Relaxed structures: amorphous Al0.5Sc0.5O1.29N0.14 on 4H-SiC

The learned potential PET-MAD made the insulator by melting and quenching. DFT then relaxed each cell, the stacks only partly.

A periodic stack with two interfaces, and hydrogen caps where the channel is cut (Al23C120H24N8O69Sc23Si120), relaxed in r2SCAN:
387
Lattice="9.2284 5.328 0 -9.2284 5.328 0 0 0 45.6191" pbc="T T T"
Si 0.021 5.343 0.013
Si -1.508 2.673 0.087
Si 6.169 5.311 0.058
Si 4.641 7.974 0.137
C 3.091 1.789 0.541
C -4.598 4.442 0.638
C 1.543 4.447 0.627
C 4.593 4.449 0.558
C -7.673 4.471 0.594
C -1.527 4.463 0.604
C -3.066 7.113 0.622
C 0.019 7.126 0.551
C -1.523 9.772 0.637
C -3.033 1.76 0.663
C 0.012 1.785 0.659
C 3.086 7.108 0.653
Si -3.063 1.768 2.546
Si 0.004 1.775 2.525
Si -7.683 4.444 2.485
Si -4.617 4.445 2.514
Si -1.535 4.448 2.514
Si 1.541 4.441 2.507
Si 4.604 4.438 2.493
Si -6.15 7.104 2.48
Si -3.075 7.105 2.504
Si 0.005 7.109 2.481
Si 3.071 7.103 2.515
Si -1.532 9.766 2.513
C -1.538 0.888 3.142
C 1.538 0.888 3.142
C -6.152 3.552 3.142
C -3.076 3.552 3.142
C 0 3.552 3.142
C 3.076 3.552 3.142
C 6.152 3.552 3.142
C -4.614 6.216 3.142
C -1.538 6.216 3.142
C 1.538 6.216 3.142
C 4.614 6.216 3.142
C 0 8.88 3.142
Si -1.538 0.888 5.036
Si 1.538 0.888 5.036
Si -6.152 3.552 5.036
Si -3.076 3.552 5.036
Si 0 3.552 5.036
Si 3.076 3.552 5.036
Si 6.152 3.552 5.036
Si -4.614 6.216 5.036
Si -1.538 6.216 5.036
Si 1.538 6.216 5.036
Si 4.614 6.216 5.036
Si 0 8.88 5.036
C -3.076 1.776 5.666
C 0 1.776 5.666
C 3.076 1.776 5.666
C -7.69 4.44 5.666
C -4.614 4.44 5.666
C -1.538 4.44 5.666
C 1.538 4.44 5.666
C 4.614 4.44 5.666
C 7.69 4.44 5.666
C -3.076 7.104 5.666
C 0 7.104 5.666
C 3.076 7.104 5.666
Si -3.076 1.776 7.554
Si 0 1.776 7.554
Si 3.076 1.776 7.554
Si -7.69 4.44 7.554
Si -4.614 4.44 7.554
Si -1.538 4.44 7.554
Si 1.538 4.44 7.554
Si 4.614 4.44 7.554
Si 7.69 4.44 7.554
Si -3.076 7.104 7.554
Si 0 7.104 7.554
Si 3.076 7.104 7.554
C 0 0 8.178
C -4.614 2.664 8.178
C -1.538 2.664 8.178
C 1.538 2.664 8.178
C 4.614 2.664 8.178
C -6.152 5.328 8.178
C -3.076 5.328 8.178
C 0 5.328 8.178
C 3.076 5.328 8.178
C 6.152 5.328 8.178
C -1.538 7.992 8.178
C 1.538 7.992 8.178
Si 0 0 10.071
Si -4.614 2.664 10.071
Si -1.538 2.664 10.071
Si 1.538 2.664 10.071
Si 4.614 2.664 10.071
Si -6.152 5.328 10.071
Si -3.076 5.328 10.071
Si 0 5.328 10.071
Si 3.076 5.328 10.071
Si 6.152 5.328 10.071
Si -1.538 7.992 10.071
Si 1.538 7.992 10.071
C -3.076 1.776 10.702
C 0 1.776 10.702
C 3.076 1.776 10.702
C -7.69 4.44 10.702
C -4.614 4.44 10.702
C -1.538 4.44 10.702
C 1.538 4.44 10.702
C 4.614 4.44 10.702
C 7.69 4.44 10.702
C -3.076 7.104 10.702
C 0 7.104 10.702
C 3.076 7.104 10.702
H -3.076 1.776 11.772
H 0 1.776 11.772
H 3.076 1.776 11.772
H -7.69 4.44 11.772
H -4.614 4.44 11.772
H -1.538 4.44 11.772
H 1.538 4.44 11.772
H 4.614 4.44 11.772
H 7.69 4.44 11.772
H -3.076 7.104 11.772
H 0 7.104 11.772
H 3.076 7.104 11.772
H -3.076 1.776 15.632
H 0 1.776 15.632
H 3.076 1.776 15.632
H -7.69 4.44 15.632
H -4.614 4.44 15.632
H -1.538 4.44 15.632
H 1.538 4.44 15.632
H 4.614 4.44 15.632
H 7.69 4.44 15.632
H -3.076 7.104 15.632
H 0 7.104 15.632
H 3.076 7.104 15.632
C -3.076 1.776 16.702
C 0 1.776 16.702
C 3.076 1.776 16.702
C -7.69 4.44 16.702
C -4.614 4.44 16.702
C -1.538 4.44 16.702
C 1.538 4.44 16.702
C 4.614 4.44 16.702
C 7.69 4.44 16.702
C -3.076 7.104 16.702
C 0 7.104 16.702
C 3.076 7.104 16.702
Si 0 0 17.333
Si -4.614 2.664 17.333
Si -1.538 2.664 17.333
Si 1.538 2.664 17.333
Si 4.614 2.664 17.333
Si -6.152 5.328 17.333
Si -3.076 5.328 17.333
Si 0 5.328 17.333
Si 3.076 5.328 17.333
Si 6.152 5.328 17.333
Si -1.538 7.992 17.333
Si 1.538 7.992 17.333
C 0 0 19.227
C -4.614 2.664 19.227
C -1.538 2.664 19.227
C 1.538 2.664 19.227
C 4.614 2.664 19.227
C -6.152 5.328 19.227
C -3.076 5.328 19.227
C 0 5.328 19.227
C 3.076 5.328 19.227
C 6.152 5.328 19.227
C -1.538 7.992 19.227
C 1.538 7.992 19.227
Si -3.076 1.776 19.85
Si 0 1.776 19.85
Si 3.076 1.776 19.85
Si -7.69 4.44 19.85
Si -4.614 4.44 19.85
Si -1.538 4.44 19.85
Si 1.538 4.44 19.85
Si 4.614 4.44 19.85
Si 7.69 4.44 19.85
Si -3.076 7.104 19.85
Si 0 7.104 19.85
Si 3.076 7.104 19.85
C -3.076 1.776 21.738
C 0 1.776 21.738
C 3.076 1.776 21.738
C -7.69 4.44 21.738
C -4.614 4.44 21.738
C -1.538 4.44 21.738
C 1.538 4.44 21.738
C 4.614 4.44 21.738
C 7.69 4.44 21.738
C -3.076 7.104 21.738
C 0 7.104 21.738
C 3.076 7.104 21.738
Si -1.538 0.888 22.369
Si 1.538 0.888 22.369
Si -6.152 3.552 22.369
Si -3.076 3.552 22.369
Si 0 3.552 22.369
Si 3.076 3.552 22.369
Si 6.152 3.552 22.369
Si -4.614 6.216 22.369
Si -1.538 6.216 22.369
Si 1.538 6.216 22.369
Si 4.614 6.216 22.369
Si 0 8.88 22.369
C -1.538 0.888 24.262
C 1.538 0.888 24.262
C -6.152 3.552 24.262
C -3.076 3.552 24.262
C 0 3.552 24.262
C 3.076 3.552 24.262
C 6.152 3.552 24.262
C -4.614 6.216 24.262
C -1.538 6.216 24.262
C 1.538 6.216 24.262
C 4.614 6.216 24.262
C 0 8.88 24.262
Si -3.07 1.773 24.899
Si 0.006 1.78 24.895
Si -7.693 4.441 24.891
Si -4.615 4.435 24.897
Si -1.544 4.439 24.876
Si 1.536 4.435 24.918
Si 4.608 4.434 24.894
Si 7.69 4.439 24.889
Si -6.151 7.101 24.916
Si -3.079 7.095 24.902
Si -0.008 7.102 24.856
Si 3.07 7.101 24.892
C -1.561 4.442 26.725
C -0.03 7.096 26.708
C 0.015 1.78 26.766
C -4.629 4.415 26.804
C 4.597 4.417 26.783
C -6.149 7.084 26.846
C -3.095 7.078 26.821
C 3.047 7.096 26.787
C 6.168 7.091 26.805
C -1.546 9.755 26.813
C 1.513 9.76 26.788
C 1.525 4.431 26.852
Si -0.013 0.031 27.392
Si -6.174 5.287 27.426
Si -3.076 5.277 27.432
Si -0.052 5.334 27.358
Si 6.135 5.31 27.367
Si -1.544 7.957 27.363
Si 1.475 7.966 27.367
Si 4.608 7.954 27.37
Si 1.544 2.649 27.488
Si -1.492 2.705 27.453
Si 3.064 5.324 27.451
Si -4.624 7.974 27.459
O -0.261 5.548 28.957
O 4.636 7.809 29.033
O 1.176 7.95 28.981
O 0.009 0.166 29.056
O 1.6 2.516 29.142
N -1.251 2.858 29.099
O -6.21 5.141 29.081
O -3.084 5.101 29.082
O 6.012 5.181 29.076
O 3.228 5.397 29.077
O -4.509 8.02 29.147
O -1.605 7.966 29.073
Al 4.601 6.189 29.785
Al -3.024 8.81 29.825
Al 0.065 1.83 29.9
Al -0.224 7 30.003
Al -1.732 4.34 30.1
Sc 1.343 9.683 30.23
Sc -4.763 4.21 30.315
Sc 3.254 1.968 30.868
O 0.212 8.211 31.232
O 1.434 0.999 31.26
O -0.84 5.487 31.25
O 2.805 8.745 31.298
O -3.029 3.715 31.371
O -0.763 2.049 31.453
O -4.835 5.868 31.461
O 4.852 6.291 31.493
O -2.912 8.912 31.493
Sc -2.536 1.755 32.219
O 1.695 6.052 32.261
Al 1.601 7.845 32.251
O 3.597 3.388 32.516
Al 0.198 5.103 32.638
Al 0.428 1.501 32.763
Sc 3.552 5.347 32.876
Sc -3.809 4.916 33.069
O 0.46 3.402 33.265
Sc -3.5 8.559 33.272
O 8.264 5.855 33.39
O -3.281 6.681 33.732
O 1.312 8.32 33.882
O -2.684 2.774 33.961
O -5.258 4.199 34.007
O 1.64 1.135 34.11
O 5.199 5.502 34.21
O -0.506 5.641 34.195
O 2.468 5.185 34.702
O -2.08 8.852 34.72
Sc 2.029 3.003 34.759
Sc -6.888 4.525 34.913
Al 8.111 4.948 34.882
Sc -1.099 3.784 34.972
Al 5.949 6.901 35.144
Sc 1.094 6.793 35.249
Sc -2.027 6.857 35.389
O -1.712 1.077 35.925
O -2.564 4.709 35.899
O 3.643 3.05 35.959
Sc 3.939 5.086 36.114
O 0.263 10.194 36.06
N 0.416 3.098 36.267
O 4.697 7.044 36.323
O 2.045 8.202 36.34
N -0.401 7.186 36.61
Al -0.033 1.295 36.714
O -5.719 5.074 36.7
O -3.486 6.902 36.821
Al -3.869 5.173 37.015
Al 0.531 8.739 37.347
O 2.4 5.207 37.538
Al -4.746 7.907 37.494
Sc 3.636 8.274 37.636
Al 0.878 4.23 37.727
O 4.808 4.259 38.023
O 0.843 0.881 38.184
Al -6.687 5.603 38.215
Al -1.073 6.883 38.41
N -4.021 4.226 38.646
O 2.043 9.239 38.622
O -0.032 5.444 38.718
Al 3.602 5.217 38.93
N -5.469 6.849 38.865
N -0.515 8.581 38.923
O 4.105 6.883 39.076
O 1.023 3.232 39.154
O -2.49 6.584 39.349
O -1.868 1.284 39.726
Sc -3.493 2.506 39.742
Al -3.993 5.86 39.704
Sc 7.469 4.528 40.041
Sc 0.152 1.718 40.105
O 2.95 4.498 40.37
Sc 1.019 8.579 40.386
Sc 0.814 4.824 40.456
Sc 3.343 2.51 40.652
O -0.054 10.298 41.026
O 1.774 1.641 41.321
O -6.775 4.14 41.375
O -4.478 6.375 41.398
O 1.127 6.594 41.442
O -0.258 3.495 41.541
O 6.22 4.034 41.483
O -3.982 2.656 41.628
Sc -7.851 5.456 42.593
Sc -5.763 3.38 42.837
Sc -2.998 1.762 43.026
Al 6.263 3.652 43.152
Al -4.475 6.21 43.151
Al 1.449 6.39 43.181
Al -0.051 3.536 43.254
N -5.98 5.316 43.791
N 1.74 8.054 43.84
O 0.11 5.251 43.914
O 2.815 5.462 43.914
O -4.399 7.95 43.856
O -0.032 0.124 43.984
O 1.317 2.718 43.97
O -1.489 2.75 44.008
O 6.137 5.261 43.992
O -3.152 5.4 43.961
O -1.678 8.135 43.954
O 4.814 7.846 44.131
Si -6.124 5.32 45.525
Si 3.036 5.365 45.536
Si 1.591 8.047 45.534
Si 0.004 0.021 45.59
Si 1.524 2.675 45.596
Si -3.075 5.339 45.588
Si -4.586 7.997 45.586
Si -1.534 8.014 45.569

A periodic stack with two interfaces, and hydrogen caps where the channel is cut (Al23C120H24N8O69Sc23Si120), relaxed in r2SCAN:
387
Lattice="9.2284 5.328 0 -9.2284 5.328 0 0 0 45.0794" pbc="T T T"
Si -6.171 5.305 0.003
Si -3.093 5.322 0.047
Si -4.638 7.95 0.015
Si 4.603 7.978 0.008
Si 0.032 10.605 0.032
C -0.015 1.762 0.58
C -4.629 4.432 0.628
C -1.54 4.438 0.611
C 1.524 4.441 0.593
C 4.595 4.41 0.599
C -6.184 7.084 0.623
C -3.085 7.093 0.634
C -0.004 7.12 0.587
C 3.072 7.093 0.606
C 6.136 7.087 0.62
C -1.54 9.746 0.608
C 1.553 9.738 0.651
Si -0.006 1.775 2.498
Si 3.068 1.772 2.516
Si -4.619 4.438 2.52
Si -1.536 4.437 2.51
Si 1.537 4.44 2.498
Si 4.61 4.435 2.498
Si -3.075 7.104 2.519
Si 0 7.109 2.499
Si 3.076 7.101 2.503
Si 6.151 7.101 2.507
Si -1.539 9.76 2.503
Si 1.542 9.759 2.527
C -1.538 0.888 3.142
C 1.538 0.888 3.142
C -6.152 3.552 3.142
C -3.076 3.552 3.142
C 0 3.552 3.142
C 3.076 3.552 3.142
C 6.152 3.552 3.142
C -4.614 6.216 3.142
C -1.538 6.216 3.142
C 1.538 6.216 3.142
C 4.614 6.216 3.142
C 0 8.88 3.142
Si -1.538 0.888 5.036
Si 1.538 0.888 5.036
Si -6.152 3.552 5.036
Si -3.076 3.552 5.036
Si 0 3.552 5.036
Si 3.076 3.552 5.036
Si 6.152 3.552 5.036
Si -4.614 6.216 5.036
Si -1.538 6.216 5.036
Si 1.538 6.216 5.036
Si 4.614 6.216 5.036
Si 0 8.88 5.036
C -3.076 1.776 5.666
C 0 1.776 5.666
C 3.076 1.776 5.666
C -7.69 4.44 5.666
C -4.614 4.44 5.666
C -1.538 4.44 5.666
C 1.538 4.44 5.666
C 4.614 4.44 5.666
C 7.69 4.44 5.666
C -3.076 7.104 5.666
C 0 7.104 5.666
C 3.076 7.104 5.666
Si -3.076 1.776 7.554
Si 0 1.776 7.554
Si 3.076 1.776 7.554
Si -7.69 4.44 7.554
Si -4.614 4.44 7.554
Si -1.538 4.44 7.554
Si 1.538 4.44 7.554
Si 4.614 4.44 7.554
Si 7.69 4.44 7.554
Si -3.076 7.104 7.554
Si 0 7.104 7.554
Si 3.076 7.104 7.554
C 0 0 8.178
C -4.614 2.664 8.178
C -1.538 2.664 8.178
C 1.538 2.664 8.178
C 4.614 2.664 8.178
C -6.152 5.328 8.178
C -3.076 5.328 8.178
C 0 5.328 8.178
C 3.076 5.328 8.178
C 6.152 5.328 8.178
C -1.538 7.992 8.178
C 1.538 7.992 8.178
Si 0 0 10.071
Si -4.614 2.664 10.071
Si -1.538 2.664 10.071
Si 1.538 2.664 10.071
Si 4.614 2.664 10.071
Si -6.152 5.328 10.071
Si -3.076 5.328 10.071
Si 0 5.328 10.071
Si 3.076 5.328 10.071
Si 6.152 5.328 10.071
Si -1.538 7.992 10.071
Si 1.538 7.992 10.071
C -3.076 1.776 10.702
C 0 1.776 10.702
C 3.076 1.776 10.702
C -7.69 4.44 10.702
C -4.614 4.44 10.702
C -1.538 4.44 10.702
C 1.538 4.44 10.702
C 4.614 4.44 10.702
C 7.69 4.44 10.702
C -3.076 7.104 10.702
C 0 7.104 10.702
C 3.076 7.104 10.702
H -3.076 1.776 11.772
H 0 1.776 11.772
H 3.076 1.776 11.772
H -7.69 4.44 11.772
H -4.614 4.44 11.772
H -1.538 4.44 11.772
H 1.538 4.44 11.772
H 4.614 4.44 11.772
H 7.69 4.44 11.772
H -3.076 7.104 11.772
H 0 7.104 11.772
H 3.076 7.104 11.772
H -3.076 1.776 15.632
H 0 1.776 15.632
H 3.076 1.776 15.632
H -7.69 4.44 15.632
H -4.614 4.44 15.632
H -1.538 4.44 15.632
H 1.538 4.44 15.632
H 4.614 4.44 15.632
H 7.69 4.44 15.632
H -3.076 7.104 15.632
H 0 7.104 15.632
H 3.076 7.104 15.632
C -3.076 1.776 16.702
C 0 1.776 16.702
C 3.076 1.776 16.702
C -7.69 4.44 16.702
C -4.614 4.44 16.702
C -1.538 4.44 16.702
C 1.538 4.44 16.702
C 4.614 4.44 16.702
C 7.69 4.44 16.702
C -3.076 7.104 16.702
C 0 7.104 16.702
C 3.076 7.104 16.702
Si 0 0 17.333
Si -4.614 2.664 17.333
Si -1.538 2.664 17.333
Si 1.538 2.664 17.333
Si 4.614 2.664 17.333
Si -6.152 5.328 17.333
Si -3.076 5.328 17.333
Si 0 5.328 17.333
Si 3.076 5.328 17.333
Si 6.152 5.328 17.333
Si -1.538 7.992 17.333
Si 1.538 7.992 17.333
C 0 0 19.227
C -4.614 2.664 19.227
C -1.538 2.664 19.227
C 1.538 2.664 19.227
C 4.614 2.664 19.227
C -6.152 5.328 19.227
C -3.076 5.328 19.227
C 0 5.328 19.227
C 3.076 5.328 19.227
C 6.152 5.328 19.227
C -1.538 7.992 19.227
C 1.538 7.992 19.227
Si -3.076 1.776 19.85
Si 0 1.776 19.85
Si 3.076 1.776 19.85
Si -7.69 4.44 19.85
Si -4.614 4.44 19.85
Si -1.538 4.44 19.85
Si 1.538 4.44 19.85
Si 4.614 4.44 19.85
Si 7.69 4.44 19.85
Si -3.076 7.104 19.85
Si 0 7.104 19.85
Si 3.076 7.104 19.85
C -3.076 1.776 21.738
C 0 1.776 21.738
C 3.076 1.776 21.738
C -7.69 4.44 21.738
C -4.614 4.44 21.738
C -1.538 4.44 21.738
C 1.538 4.44 21.738
C 4.614 4.44 21.738
C 7.69 4.44 21.738
C -3.076 7.104 21.738
C 0 7.104 21.738
C 3.076 7.104 21.738
Si -1.538 0.888 22.369
Si 1.538 0.888 22.369
Si -6.152 3.552 22.369
Si -3.076 3.552 22.369
Si 0 3.552 22.369
Si 3.076 3.552 22.369
Si 6.152 3.552 22.369
Si -4.614 6.216 22.369
Si -1.538 6.216 22.369
Si 1.538 6.216 22.369
Si 4.614 6.216 22.369
Si 0 8.88 22.369
C -1.538 0.888 24.262
C 1.538 0.888 24.262
C -6.152 3.552 24.262
C -3.076 3.552 24.262
C 0 3.552 24.262
C 3.076 3.552 24.262
C 6.152 3.552 24.262
C -4.614 6.216 24.262
C -1.538 6.216 24.262
C 1.538 6.216 24.262
C 4.614 6.216 24.262
C 0 8.88 24.262
Si -3.074 1.781 24.9
Si 0 1.776 24.878
Si -7.688 4.439 24.923
Si -4.613 4.435 24.901
Si -1.532 4.44 24.898
Si 1.54 4.437 24.877
Si 4.61 4.446 24.89
Si 7.698 4.446 24.895
Si -6.152 7.099 24.898
Si -3.073 7.1 24.893
Si -0.003 7.107 24.905
Si 3.077 7.11 24.915
C 0.005 1.789 26.739
C -3.062 1.796 26.816
C -7.681 4.443 26.83
C -4.598 4.431 26.783
C -1.514 4.448 26.8
C 1.548 4.434 26.75
C 4.609 4.464 26.776
C 7.711 4.469 26.784
C -6.149 7.099 26.794
C -3.064 7.102 26.782
C -0.004 7.115 26.823
C 3.078 7.117 26.836
Si -1.499 2.669 27.414
Si 1.534 2.65 27.351
Si 4.613 2.668 27.379
Si -3.068 5.319 27.41
Si 0.037 5.329 27.4
Si 3.054 5.327 27.411
Si 6.163 5.346 27.373
Si -1.544 8.029 27.393
Si 0.033 0.049 27.459
Si -4.601 2.674 27.452
Si -6.123 5.322 27.464
Si 1.527 8.005 27.475
O 1.41 2.7 29.012
O 4.737 2.768 28.982
O 6.158 5.291 29.043
O 0.091 0.268 29.054
O -1.421 2.648 29.085
O -3.029 5.191 29.051
O -5.962 5.282 29.061
O 0.168 5.252 29.063
O 2.833 5.31 29.06
O 1.455 7.898 29.124
O 4.663 7.955 29.136
O -1.635 8.211 29.068
Al 6.051 3.626 29.679
Al 1.635 4.224 29.949
Al 0.144 1.738 30.094
Sc -1.448 4.697 30.276
Sc -4.671 4.625 30.365
Sc 6.266 7.018 30.435
Sc 3.041 7.081 30.387
Sc -0.086 7.887 30.558
O 0.245 3.643 31.083
O -1.218 1.153 31.241
O -1.619 6.53 31.228
O 2.757 3.889 31.321
O 4.637 6.099 31.288
O -5.982 3.462 31.38
O 5.745 3.505 31.397
O -2.79 3.608 31.376
O 1.38 1.323 31.625
O -4.614 6.224 31.736
O 1.386 6.999 31.746
O 0.311 9.421 31.807
Al 4.288 4.497 31.985
Al -3.098 7.175 32.059
Al -0.192 0.422 32.49
Al 1.393 3.101 32.52
Al -6.216 6.34 32.507
Al 1.847 8.759 32.539
Sc -1.891 3.464 33.303
O -6.65 4.919 33.397
O -0.063 2.384 33.491
O 2.764 2.317 33.619
O 1.666 4.523 33.559
O 4.496 4.59 33.742
O -2.61 7.437 33.671
Sc 0.878 6.239 33.782
O -3.017 2.019 34.099
N 8.196 5.255 34.089
N 1.374 8.173 34.332
O -3.168 4.562 34.408
O -0.801 5.284 34.409
Sc 6.191 5.408 34.451
Al -2.394 6.147 34.798
Sc 2.915 3.842 34.982
Al -6.891 4.303 35.016
Sc -0.383 9.004 35.205
Sc -0.105 1.592 35.342
Sc -3.459 3.115 35.736
O 1.752 5.718 35.839
O -5.546 3.646 35.96
N -8.216 5.112 36.016
O -3.758 6.513 36.023
O -1.4 3.06 36.078
O -1.293 7.24 36.082
O 1.299 3.024 36.282
O 6.542 4.247 36.304
Sc -0.034 4.688 36.315
O 4.863 6.473 36.333
Sc 2.943 7.18 36.585
Al -2.792 7.844 36.75
O 3.926 3.762 36.956
Al 5.16 4.971 37.162
Al -4.478 6.04 37.557
Al -7.787 5.371 37.725
Al 1.807 2.53 37.908
O -6.198 6.432 37.862
O -0.255 5.176 38.281
O -3.502 7.4 38.338
O -3.787 4.657 38.362
O 3.073 7.647 38.55
N 0.495 1.383 38.593
O 5.43 4.883 38.908
O 1.126 9.429 38.894
O -2.634 2.29 38.984
O 2.258 3.734 39.143
Sc 4.301 3.215 39.214
Al -0.881 2.175 39.496
Sc -4.527 3.193 39.648
Al 0.919 4.871 39.636
Sc -2.004 5.032 39.615
Al 1.81 8.025 39.825
Al 6.2 6.112 39.882
Al -8.86 5.227 40.124
N -0.406 3.731 40.447
N 7.9 5.918 40.542
N 1.436 6.356 40.666
O -1.713 6.545 40.931
O 4.922 6.759 40.889
O -4.797 7.496 40.936
O -3.355 4.214 41.023
O 2.972 8.72 41.076
O 0.396 8.964 41.204
O -7.606 5.873 41.269
Sc -0.066 7.143 41.978
Sc 3.287 6.833 42.058
Sc 2.935 1.703 42.236
Sc -3.187 6.971 42.214
Al 1.72 9.655 42.319
Sc -0.009 3.703 42.408
Al -3.222 3.613 42.647
Sc 7.759 5.963 42.558
N -1.652 2.706 43.266
O -4.583 2.737 43.425
O 1.525 2.707 43.387
O -6.292 5.282 43.416
O 6.195 5.272 43.443
O -0.033 5.434 43.406
O 3.074 5.408 43.405
O -1.658 7.833 43.377
O 1.607 8.06 43.374
O -3.146 5.246 43.459
O -4.687 7.714 43.478
O 0.152 10.505 43.469
Si -1.573 2.657 45.034
Si 3.074 5.318 45.016
Si -1.568 7.974 45.027
Si 1.526 2.666 45.071
Si 6.13 5.295 45.063
Si -0.01 5.356 45.066
Si 1.552 7.985 45.052
